Relaxed surfaces of IrScMo2O8 (C2/m)

Miller indices refer to the conventional cell with roughly a = 9.3 Å, b = 6.2 Å, c = 4.7 Å, beta = 90.9°. A slab's termination, or an adsorbate's site, needn't be the most stable one. Unless it was free, the lattice is the bulk crystal's, which may come from another functional.

A (20-1) slab (6 Ir, 12 Mo, 48 O and 6 Sc atoms), relaxed in r2SCAN+U:
72
Lattice="6.276 0 0 0 13.0722 0 0 0 24.0829" pbc="T T F"
O 6.268 3.193 7.38
O 3.197 9.732 7.374
O 3.348 3.29 7.528
O 6.121 9.822 7.527
Mo 4.879 3.243 8.458
O 1.563 5.233 8.511
Mo 4.587 9.776 8.452
O 1.613 11.765 8.517
O 1.581 1.286 8.618
O 4.796 5.203 8.611
O 1.605 7.828 8.622
O 4.677 11.735 8.607
O 4.703 1.311 8.679
O 4.762 7.854 8.685
Mo 1.691 3.267 8.791
Ir 0.055 6.529 8.772
Sc 3.17 6.498 8.819
Mo 1.506 9.806 8.783
Sc 0.013 13.044 8.807
Ir 3.134 13.061 8.769
O 3.266 9.821 9.948
O 3.182 3.293 10.019
O 6.193 3.254 9.958
O 0.007 9.825 10.031
O 0.002 6.489 10.703
O 3.182 13.01 10.713
O 0.036 0.014 10.785
O 3.156 6.549 10.776
Mo 1.62 -0.001 12.009
Mo 4.76 -0.001 12.022
O 1.658 1.88 11.985
Sc 0.007 3.287 12.02
Ir 3.149 3.265 12.034
O 1.636 4.583 11.998
Mo 1.585 6.528 12.02
Mo 4.721 6.528 12.017
O 1.541 8.492 12.017
O 4.793 8.468 12.03
Ir 0.024 9.799 12.029
Sc 3.194 9.779 12.001
O 1.527 11.162 12.024
O 4.802 11.18 12.046
O 4.629 1.877 12.059
O 4.66 4.587 12.073
O 0.047 0.032 13.323
O 0.013 6.505 13.268
O 3.143 6.585 13.346
O 3.165 13.031 13.266
O 6.261 9.783 14.005
O 0.109 3.242 14.116
O 3.103 3.229 14.051
O 3.211 9.801 14.123
Sc 3.115 0.044 15.223
Sc 6.256 6.544 15.204
Mo 1.485 9.809 15.246
Mo 4.592 3.255 15.276
Ir 3.126 6.534 15.289
Ir 6.245 13.063 15.269
O 1.586 5.218 15.426
O 4.695 5.242 15.429
O 1.597 7.868 15.4
O 1.536 11.745 15.391
O 4.71 11.735 15.404
O 1.494 1.302 15.475
O 4.722 1.28 15.542
O 4.645 7.869 15.458
Mo 1.399 3.283 15.608
Mo 4.548 9.815 15.609
O 2.937 3.218 16.533
O 6.122 9.768 16.494
O 0.017 3.327 16.692
O 3.166 9.856 16.692

A (20-1) slab with CO added as an adsorbate (1 C, 6 Ir, 12 Mo, 49 O and 6 Sc atoms), relaxed in r2SCAN+U with the first 24 atoms held:
74
Lattice="6.276 0 0 0 13.0722 0 0 0 24.0829" pbc="T T F"
O 6.273 3.193 6.138
O 3.197 9.723 6.114
O 3.355 3.285 6.295
O 6.114 9.816 6.257
Mo 4.888 3.234 7.218
Mo 4.587 9.775 7.188
O 1.622 11.764 7.242
O 1.566 5.227 7.273
O 1.582 1.282 7.36
O 4.715 1.308 7.448
O 4.798 5.195 7.382
O 1.608 7.817 7.354
O 4.764 7.85 7.437
O 4.68 11.729 7.358
Ir 0.061 6.523 7.536
Mo 1.493 9.802 7.523
Ir 3.135 13.057 7.52
Mo 1.7 3.263 7.558
Sc 3.178 6.499 7.573
Sc 0.023 13.038 7.562
O 6.195 3.254 8.72
O 3.257 9.811 8.69
O 3.181 3.276 8.789
O 0.011 9.827 8.76
O 0.095 0.007 9.543
O 6.264 6.485 9.469
O 3.148 6.554 9.529
O 3.235 13.041 9.465
Sc 3.183 9.759 10.72
Mo 1.731 13.062 10.742
Mo 4.872 0.001 10.802
O 1.608 1.881 10.761
O 4.619 1.862 10.828
Ir 3.152 3.241 10.799
Sc 0.005 3.306 10.761
O 1.641 4.572 10.761
O 4.644 4.59 10.833
Mo 1.592 6.527 10.789
Mo 4.689 6.535 10.786
O 1.53 8.489 10.776
O 4.788 8.474 10.787
Ir 0.02 9.819 10.766
O 1.512 11.179 10.763
O 4.753 11.185 10.795
O 0 6.507 12.019
O 3.222 13.04 12.038
O 0.101 0.006 12.098
O 3.142 6.583 12.134
O 3.102 3.204 12.815
O 6.229 9.813 12.767
O 0.094 3.259 12.894
O 3.176 9.83 12.891
Sc 6.247 6.561 13.929
Sc 3.113 0.083 13.975
Mo 4.569 3.276 14.039
Mo 1.386 9.836 14.002
O 1.547 5.23 14.145
O 1.588 7.93 14.138
Ir 6.229 13.067 14.051
O 1.478 1.31 14.247
O 4.687 5.257 14.164
Ir 3.11 6.557 14.228
O 4.662 7.901 14.21
O 1.556 11.734 14.155
O 4.697 11.744 14.19
O 4.73 1.292 14.34
Mo 4.464 9.842 14.349
Mo 1.364 3.287 14.371
O 6.097 9.802 15.222
O 2.915 3.263 15.285
O 0.007 3.337 15.477
O 3.13 9.844 15.472
C 3.092 6.531 16.056
O 3.085 6.511 17.199

A (20-1) slab with CO added as an adsorbate (1 C, 6 Ir, 12 Mo, 49 O and 6 Sc atoms), relaxed in r2SCAN+U with the first 24 atoms held:
74
Lattice="6.276 0 0 0 13.0722 0 0 0 24.0829" pbc="T T F"
O 6.273 3.193 6.138
O 3.197 9.723 6.114
O 3.355 3.285 6.295
O 6.114 9.816 6.257
Mo 4.888 3.234 7.218
Mo 4.587 9.775 7.188
O 1.622 11.764 7.242
O 1.566 5.227 7.273
O 1.582 1.282 7.36
O 4.715 1.308 7.448
O 4.798 5.195 7.382
O 1.608 7.817 7.354
O 4.764 7.85 7.437
O 4.68 11.729 7.358
Ir 0.061 6.523 7.536
Mo 1.493 9.802 7.523
Ir 3.135 13.057 7.52
Mo 1.7 3.263 7.558
Sc 3.178 6.499 7.573
Sc 0.023 13.038 7.562
O 6.195 3.254 8.72
O 3.257 9.811 8.69
O 3.181 3.276 8.789
O 0.011 9.827 8.76
O 0.084 0.009 9.533
O 3.156 6.542 9.53
O 6.275 6.468 9.463
O 3.205 13.011 9.466
O 1.627 1.877 10.738
Sc 3.197 9.776 10.746
Mo 4.863 0 10.816
O 4.615 1.858 10.805
Ir 3.147 3.245 10.791
Sc 0.003 3.28 10.789
O 1.639 4.566 10.758
O 4.648 4.582 10.834
Mo 1.578 6.514 10.778
Mo 4.713 6.525 10.776
O 1.534 8.481 10.768
O 4.797 8.458 10.764
Ir 0.028 9.797 10.767
O 1.513 11.165 10.772
O 4.787 11.178 10.776
Mo 1.683 13.058 10.763
O 0 6.492 12.022
O 3.21 13.022 11.999
O 0.071 0.025 12.11
O 3.137 6.582 12.107
O 3.1 3.216 12.802
O 6.268 9.75 12.754
O 0.111 3.239 12.865
O 3.256 9.791 12.856
Sc 3.14 0.015 13.95
Mo 4.618 3.247 14.027
Ir 3.121 6.515 14.04
Sc 6.252 6.541 13.966
Mo 1.479 9.78 13.998
O 1.59 11.739 14.136
O 4.71 11.722 14.13
O 1.548 1.3 14.21
O 1.578 5.201 14.161
O 4.692 5.223 14.194
O 1.595 7.823 14.219
O 4.643 7.838 14.213
Ir 0.005 13.039 14.241
O 4.713 1.288 14.253
Mo 4.538 9.791 14.347
Mo 1.432 3.27 14.351
O 6.096 9.768 15.244
O 2.963 3.242 15.284
O 0.044 3.284 15.432
O 3.166 9.822 15.441
C 6.272 12.987 16.056
O 6.271 12.953 17.199

A (20-1) slab with H2O added as an adsorbate (2 H, 6 Ir, 12 Mo, 49 O and 6 Sc atoms), relaxed in r2SCAN+U with the first 24 atoms held:
75
Lattice="6.276 0 0 0 13.0722 0 0 0 24.0829" pbc="T T F"
O 6.273 3.193 6.138
O 3.197 9.723 6.114
O 3.355 3.285 6.295
O 6.114 9.816 6.257
Mo 4.888 3.234 7.218
Mo 4.587 9.775 7.188
O 1.622 11.764 7.242
O 1.566 5.227 7.273
O 1.582 1.282 7.36
O 4.715 1.308 7.448
O 4.798 5.195 7.382
O 1.608 7.817 7.354
O 4.764 7.85 7.437
O 4.68 11.729 7.358
Ir 0.061 6.523 7.536
Mo 1.493 9.802 7.523
Ir 3.135 13.057 7.52
Mo 1.7 3.263 7.558
Sc 3.178 6.499 7.573
Sc 0.023 13.038 7.562
O 6.195 3.254 8.72
O 3.257 9.811 8.69
O 3.181 3.276 8.789
O 0.011 9.827 8.76
O 3.148 6.522 9.523
O 6.267 6.452 9.467
O 3.227 12.999 9.463
O 0.093 13.055 9.543
O 1.61 1.857 10.738
O 1.53 8.474 10.749
O 4.795 8.455 10.749
Sc 3.19 9.739 10.732
Mo 1.725 13.041 10.747
O 4.611 1.839 10.809
Ir 3.145 3.219 10.799
Sc 0 3.28 10.764
O 1.634 4.55 10.786
Mo 1.583 6.506 10.779
Mo 4.694 6.511 10.772
Ir 0.023 9.79 10.769
O 1.511 11.153 10.785
O 4.767 11.163 10.804
Mo 4.867 13.053 10.804
O 4.642 4.566 10.852
O 6.266 6.507 12.01
O 3.219 13.021 12.029
O 0.096 0.007 12.103
O 3.144 6.607 12.096
O 3.082 3.144 12.819
O 6.245 9.733 12.75
O 0.081 3.158 12.884
O 3.221 9.747 12.88
Sc 6.242 6.516 13.928
Mo 4.559 3.209 14.034
Mo 1.448 9.754 13.996
Sc 3.118 13.058 13.982
O 1.54 5.15 14.079
O 4.694 5.185 14.14
Ir 3.096 6.463 14.084
O 1.594 7.829 14.15
O 1.536 11.695 14.127
Ir 6.234 13.018 14.052
O 4.703 11.69 14.168
O 1.501 1.269 14.281
O 4.624 7.802 14.292
O 4.711 1.236 14.368
Mo 1.354 3.231 14.354
Mo 4.506 9.756 14.361
O 6.103 9.728 15.232
O 2.908 3.306 15.324
O 6.271 3.315 15.464
O 3.14 9.819 15.46
H 3.034 5.056 16.129
O 2.986 6.04 16.164
H 3.775 6.347 16.626

A (20-1) slab with H2O added as an adsorbate (2 H, 6 Ir, 12 Mo, 49 O and 6 Sc atoms, net moment 2 μB), relaxed in r2SCAN+U with the first 24 atoms held:
75
Lattice="6.276 0 0 0 13.0722 0 0 0 24.0829" pbc="T T F"
O 6.273 3.193 6.138
O 3.197 9.723 6.114
O 3.355 3.285 6.295
O 6.114 9.816 6.257
Mo 4.888 3.234 7.218
Mo 4.587 9.775 7.188
O 1.622 11.764 7.242
O 1.566 5.227 7.273
O 1.582 1.282 7.36
O 4.715 1.308 7.448
O 4.798 5.195 7.382
O 1.608 7.817 7.354
O 4.764 7.85 7.437
O 4.68 11.729 7.358
Ir 0.061 6.523 7.536
Mo 1.493 9.802 7.523
Ir 3.135 13.057 7.52
Mo 1.7 3.263 7.558
Sc 3.178 6.499 7.573
Sc 0.023 13.038 7.562
O 6.195 3.254 8.72
O 3.257 9.811 8.69
O 3.181 3.276 8.789
O 0.011 9.827 8.76
O 3.161 6.538 9.521
O 6.268 6.461 9.457
O 3.236 13.002 9.465
O 0.1 13.057 9.543
O 1.621 1.86 10.746
Sc 3.193 9.75 10.732
Mo 1.736 13.038 10.749
O 4.61 1.837 10.811
Ir 3.151 3.218 10.805
Sc 0.006 3.28 10.774
O 1.645 4.559 10.768
O 4.636 4.583 10.83
Mo 1.601 6.516 10.787
Mo 4.708 6.512 10.766
O 4.794 8.445 10.77
O 1.537 8.472 10.768
Ir 0.025 9.796 10.77
O 1.514 11.153 10.777
O 4.76 11.162 10.81
Mo 4.878 13.055 10.809
O 0.002 6.513 12.006
O 3.228 13.013 12.036
O 3.155 6.592 12.109
O 0.104 13.067 12.102
O 0.053 3.19 12.827
O 6.24 9.751 12.782
O 3.102 3.144 12.852
O 3.201 9.763 12.899
Sc 6.271 6.509 13.934
Sc 3.151 0.024 13.989
Mo 4.626 3.228 14.039
O 1.594 5.212 14.036
Mo 1.383 9.767 14.036
O 4.719 5.205 14.1
Ir 3.149 6.503 14.115
O 1.592 11.667 14.144
Ir 0.002 13.008 14.059
O 4.665 7.841 14.229
O 1.646 7.873 14.186
O 4.736 11.685 14.2
O 1.546 1.248 14.286
O 4.766 1.245 14.337
Mo 1.38 3.252 14.3
Mo 4.464 9.782 14.357
O 6.118 9.733 15.237
O 0.057 3.286 15.443
O 3.044 3.394 15.472
O 3.136 9.814 15.486
H 3.118 4.292 15.869
O 3.207 6.222 16.049
H 2.442 6.625 16.477

A (20-1) slab with H2O added as an adsorbate (2 H, 6 Ir, 12 Mo, 49 O and 6 Sc atoms), relaxed in r2SCAN+U with the first 24 atoms held:
75
Lattice="6.276 0 0 0 13.0722 0 0 0 24.0829" pbc="T T F"
O 6.273 3.193 6.138
O 3.197 9.723 6.114
O 3.355 3.285 6.295
O 6.114 9.816 6.257
Mo 4.888 3.234 7.218
Mo 4.587 9.775 7.188
O 1.622 11.764 7.242
O 1.566 5.227 7.273
O 1.582 1.282 7.36
O 4.715 1.308 7.448
O 4.798 5.195 7.382
O 1.608 7.817 7.354
O 4.764 7.85 7.437
O 4.68 11.729 7.358
Ir 0.061 6.523 7.536
Mo 1.493 9.802 7.523
Ir 3.135 13.057 7.52
Mo 1.7 3.263 7.558
Sc 3.178 6.499 7.573
Sc 0.023 13.038 7.562
O 6.195 3.254 8.72
O 3.257 9.811 8.69
O 3.181 3.276 8.789
O 0.011 9.827 8.76
O 3.147 6.539 9.527
O 6.271 6.473 9.467
O 3.24 13.028 9.466
O 0.099 13.067 9.546
Sc 3.186 9.752 10.719
Mo 1.738 13.05 10.746
O 1.609 1.871 10.754
O 4.619 1.853 10.824
Ir 3.151 3.23 10.802
Sc 0.005 3.293 10.757
O 1.638 4.565 10.777
Mo 1.588 6.523 10.776
Mo 4.698 6.528 10.775
O 1.529 8.483 10.77
O 4.79 8.468 10.773
Ir 0.02 9.81 10.769
O 1.511 11.171 10.777
O 4.753 11.178 10.808
Mo 4.88 13.064 10.808
O 4.648 4.579 10.85
O 0.003 6.512 12.02
O 3.229 13.031 12.042
O 0.106 0.006 12.108
O 3.147 6.613 12.103
O 3.098 3.17 12.823
O 6.217 9.771 12.785
O 0.1 3.192 12.894
O 3.2 9.777 12.903
Sc 6.255 6.529 13.927
Sc 3.128 0.023 13.981
Mo 4.574 3.232 14.035
Mo 1.368 9.775 14.029
O 1.555 5.179 14.099
Ir 3.108 6.498 14.091
O 1.628 7.891 14.134
O 1.572 11.684 14.144
Ir 6.243 13.023 14.064
O 4.699 5.22 14.162
O 4.714 11.703 14.215
O 1.506 1.281 14.277
O 4.644 7.836 14.29
O 4.737 1.254 14.361
Mo 1.367 3.252 14.36
Mo 4.452 9.783 14.356
O 6.1 9.741 15.241
O 2.924 3.308 15.322
O 0.012 3.331 15.473
O 3.121 9.822 15.489
H 3.076 5.145 16.19
O 3.004 6.124 16.186
H 3.783 6.467 16.642

A (20-1) slab with H2O added as an adsorbate (2 H, 6 Ir, 12 Mo, 49 O and 6 Sc atoms), relaxed in r2SCAN+U with the first 24 atoms held:
75
Lattice="6.276 0 0 0 13.0722 0 0 0 24.0829" pbc="T T F"
O 6.273 3.193 6.138
O 3.197 9.723 6.114
O 3.355 3.285 6.295
O 6.114 9.816 6.257
Mo 4.888 3.234 7.218
Mo 4.587 9.775 7.188
O 1.622 11.764 7.242
O 1.566 5.227 7.273
O 1.582 1.282 7.36
O 4.715 1.308 7.448
O 4.798 5.195 7.382
O 1.608 7.817 7.354
O 4.764 7.85 7.437
O 4.68 11.729 7.358
Ir 0.061 6.523 7.536
Mo 1.493 9.802 7.523
Ir 3.135 13.057 7.52
Mo 1.7 3.263 7.558
Sc 3.178 6.499 7.573
Sc 0.023 13.038 7.562
O 6.195 3.254 8.72
O 3.257 9.811 8.69
O 3.181 3.276 8.789
O 0.011 9.827 8.76
O 0.086 0.001 9.532
O 3.149 6.546 9.533
O 6.273 6.475 9.464
O 3.207 13.015 9.464
O 1.626 1.879 10.749
Sc 3.191 9.772 10.73
Mo 1.691 13.064 10.747
Mo 4.856 0 10.798
O 4.615 1.861 10.809
Ir 3.152 3.245 10.798
Sc 0.004 3.286 10.782
O 1.64 4.57 10.766
O 4.651 4.582 10.837
Mo 1.577 6.516 10.778
Mo 4.71 6.523 10.777
O 1.532 8.482 10.769
O 4.795 8.465 10.77
Ir 0.024 9.8 10.772
O 1.516 11.16 10.775
O 4.777 11.174 10.78
O 0.004 6.49 12.024
O 3.212 13.022 12.005
O 0.073 0.03 12.086
O 3.137 6.586 12.109
O 6.258 9.772 12.747
O 3.113 3.207 12.817
O 0.111 3.233 12.887
O 3.238 9.779 12.864
Sc 3.133 0.027 13.946
Mo 4.594 3.235 14.042
Sc 6.265 6.519 13.96
Mo 1.491 9.787 13.987
Ir 3.134 6.511 14.054
O 1.572 11.724 14.128
Ir 0.002 13.032 14.081
O 1.528 1.29 14.22
O 1.591 5.193 14.191
O 4.704 5.22 14.223
O 1.598 7.842 14.157
O 4.66 7.846 14.224
O 4.717 11.716 14.166
O 4.725 1.261 14.336
Mo 4.544 9.791 14.345
Mo 1.404 3.25 14.373
O 2.944 3.208 15.302
O 6.121 9.785 15.252
O 3.17 9.831 15.442
O 0.028 3.272 15.474
O 6.262 12.955 16.186
H 5.902 12.087 16.423
H 5.622 0.56 16.457

A (20-1) slab (6 Ir, 12 Mo, 48 O and 6 Sc atoms), relaxed in r2SCAN+U with the first 24 atoms held:
72
Lattice="6.276 0 0 0 13.0722 0 0 0 24.0829" pbc="T T F"
O 6.273 3.193 6.138
O 3.197 9.723 6.114
O 3.355 3.285 6.295
O 6.114 9.816 6.257
Mo 4.888 3.234 7.218
Mo 4.587 9.775 7.188
O 1.622 11.764 7.242
O 1.566 5.227 7.273
O 1.582 1.282 7.36
O 4.715 1.308 7.448
O 4.798 5.195 7.382
O 1.608 7.817 7.354
O 4.764 7.85 7.437
O 4.68 11.729 7.358
Ir 0.061 6.523 7.536
Mo 1.493 9.802 7.523
Ir 3.135 13.057 7.52
Mo 1.7 3.263 7.558
Sc 3.178 6.499 7.573
Sc 0.023 13.038 7.562
O 6.195 3.254 8.72
O 3.257 9.811 8.69
O 3.181 3.276 8.789
O 0.011 9.827 8.76
O 0.095 0.01 9.542
O 6.268 6.489 9.464
O 3.143 6.554 9.534
O 3.236 13.041 9.465
Sc 3.181 9.766 10.721
Mo 1.731 13.062 10.745
Mo 4.871 0.003 10.802
O 1.615 1.884 10.761
O 4.619 1.867 10.829
Ir 3.154 3.248 10.802
Sc 0.007 3.296 10.772
O 1.639 4.577 10.763
O 4.65 4.591 10.837
Mo 1.572 6.529 10.776
Mo 4.705 6.536 10.777
O 1.524 8.487 10.784
O 4.787 8.476 10.79
Ir 0.017 9.82 10.769
O 1.51 11.18 10.765
O 4.752 11.187 10.794
O 0.003 6.502 12.037
O 3.224 13.039 12.038
O 0.101 0.011 12.095
O 3.134 6.594 12.106
O 3.114 3.221 12.818
O 6.209 9.813 12.78
O 0.105 3.257 12.893
O 3.194 9.814 12.89
Sc 3.116 0.071 13.98
Mo 4.586 3.263 14.046
Sc 6.254 6.547 13.961
Mo 1.353 9.814 14.029
Ir 6.238 13.051 14.046
Ir 3.128 6.555 14.056
O 1.631 7.929 14.114
O 1.57 11.717 14.136
O 1.485 1.302 14.237
O 1.582 5.23 14.187
O 4.685 5.263 14.219
O 4.652 7.883 14.233
O 4.705 11.735 14.215
O 4.743 1.282 14.329
Mo 4.439 9.829 14.343
Mo 1.383 3.29 14.376
O 6.094 9.767 15.232
O 2.929 3.221 15.292
O 0.015 3.338 15.474
O 3.109 9.849 15.475
